Relaxed crystal structures

YCI (C2/m), relaxed in PBE:
{"group": "C2/m", "cell": {"a": 7.326, "b": 3.912, "c": 11.42, "beta": 93.28}, "sites": [["Y", "4i", 0.1457, 0, 0.1203], ["C", "4i", 0.4226, 0, 0.0275], ["I", "4i", 0.1757, 0, 0.6952]]}

YCoC2 (Amm2), relaxed in PBE:
{"group": "Amm2", "cell": {"a": 3.586, "b": 4.504, "c": 5.974}, "sites": [["Y", "2a", 0, 0, 0], ["Co", "2b", 0.5, 0, 0.6167], ["C", "4e", 0.5, 0.1532, 0.306]]}

Y5Ru4C8I2 (C2/m), relaxed in PBE:
{"group": "C2/m", "cell": {"a": 6.199, "b": 4.761, "c": 23.23, "beta": 86.27}, "sites": [["Y", "2a", 0, 0, 0], ["Y", "4i", -0.0418, 0, 0.1617], ["Y", "4i", -0.0596, 0, 0.3165], ["Ru", "4i", 0.5954, 0, 0.0814], ["Ru", "4i", 0.3232, 0, 0.2435], ["C", "8j", 0.2723, 0.1465, 0.0813], ["C", "8j", 0.6453, 0.1459, 0.2443], ["I", "4i", 0.2999, 0, 0.4063]]}

Y5Co4C8Cl2 (Amm2), relaxed in PBE:
{"group": "Amm2", "cell": {"a": 21.839, "b": 4.496, "c": 5.984}, "sites": [["Y", "2a", 0, 0, 0], ["Y", "4c", 0.1631, 0, -0.0005], ["Y", "4c", 0.323, 0, -0.009], ["Co", "4c", 0.0822, 0, 0.6149], ["Co", "4c", 0.2463, 0, 0.6109], ["C", "8f", 0.0822, 0.1537, 0.3055], ["C", "8f", 0.2478, 0.1551, 0.3035], ["Cl", "4c", 0.4002, 0, 0.621]]}

Y5Rh4C8Cl2 (Amm2), relaxed in PBE:
{"group": "Amm2", "cell": {"a": 21.687, "b": 4.642, "c": 6.527}, "sites": [["Y", "2a", 0, 0, 0], ["Y", "4c", 0.161, 0, 0.0001], ["Y", "4c", 0.3218, 0, 0.0012], ["Rh", "4c", 0.0818, 0, 0.6239], ["Rh", "4c", 0.2446, 0, 0.6263], ["C", "8f", 0.082, 0.1457, 0.3142], ["C", "8f", 0.2487, 0.1469, 0.3184], ["Cl", "4c", 0.399, 0, 0.6636]]}

YWC2 (Pnma), relaxed in PBE:
{"group": "Pnma", "cell": {"a": 5.726, "b": 3.384, "c": 10.792}, "sites": [["Y", "4c", 0.0858, 0.25, 0.1371], ["W", "4c", 0.4035, 0.25, 0.8895], ["C", "4c", 0.1599, 0.25, 0.7524], ["C", "4c", 0.7221, 0.25, 0.0164]]}

YWC2 (P63/mmc), relaxed in PBE:
{"group": "P6_3/mmc", "cell": {"a": 3.459, "c": 10.03}, "sites": [["Y", "2a", 0, 0, 0], ["W", "2d", "1/3", "2/3", 0.75], ["C", "4f", "1/3", "2/3", 0.1693]]}

Y5Co2C8Cl2 (Pm), relaxed in PBE:
{"group": "Pm", "cell": {"a": 3.727, "b": 20.783, "c": 3.821, "beta": 109.35}, "sites": [["Y", "1a", 0, 0, 0], ["Y", "2c", -0.0048, 0.1736, -0.0046], ["Y", "2c", 0.238, 0.3152, 0.5458], ["Co", "2c", 0.6144, 0.0864, 0.3843], ["C", "2c", 0.4669, 0.0868, 0.8503], ["C", "2c", 0.1543, 0.086, 0.5369], ["C", "2c", 0.7012, 0.2309, 0.4275], ["C", "2c", 0.5325, 0.2636, 0.1193], ["Cl", "2c", 0.8624, 0.3963, 0.8579]]}

Y5C8Cl2 (C2/m), relaxed in PBE:
{"group": "C2/m", "cell": {"a": 7.003, "b": 3.704, "c": 19.967, "beta": 89.07}, "sites": [["Y", "2a", 0, 0, 0], ["Y", "4i", 0.7458, 0, 0.1645], ["Y", "4i", 0.4873, 0, 0.3168], ["C", "4i", 0.2965, 0, 0.0634], ["C", "4i", 0.4513, 0, 0.098], ["C", "4i", 0.0389, 0, 0.2251], ["C", "4i", 0.1937, 0, 0.2621], ["Cl", "4i", 0.8268, 0, 0.4021]]}

YOsC (P42/mmc), relaxed in PBE:
{"group": "P4_2/mmc", "cell": {"a": 3.859, "c": 6.683}, "sites": [["Y", "2e", 0, 0, 0.25], ["Os", "2b", 0.5, 0.5, 0], ["C", "2c", 0, 0.5, 0]]}

Y5Co3C8Cl2 (P1), relaxed in PBE:
{"group": "P1", "cell": {"a": 3.74, "b": 3.774, "c": 20.753, "alpha": 89.56, "beta": 92.5, "gamma": 107.55}, "sites": [["Y", "1a", 0, 0, 0.5], ["Y", "1a", 1.0396, 1.0004, 0.6733], ["Y", "1a", 0.3131, 0.5633, 0.8155], ["Y", "1a", -0.0432, -0.0052, 0.3283], ["Y", "1a", 0.9081, -0.0031, 0.1596], ["Co", "1a", 0.6382, 0.3871, 0.5864], ["Co", "1a", 0.5932, 0.3828, 0.4133], ["Co", "1a", 0.5454, 0.3806, 0.2405], ["C", "1a", 0.4845, 0.8521, 0.5866], ["C", "1a", 0.1756, 0.5426, 0.5858], ["C", "1a", 0.4412, 0.8462, 0.4133], ["C", "1a", 0.1313, 0.5361, 0.4133], ["C", "1a", 0.3966, 0.843, 0.239], ["C", "1a", 0.0837, 0.5304, 0.2389], ["C", "1a", 0.7586, 0.437, 0.7313], ["C", "1a", 0.5942, 0.1303, 0.7634], ["Cl", "1a", 0.952, 0.8799, 0.8968], ["Cl", "1a", 0.5253, 0.3575, 0.078]]}
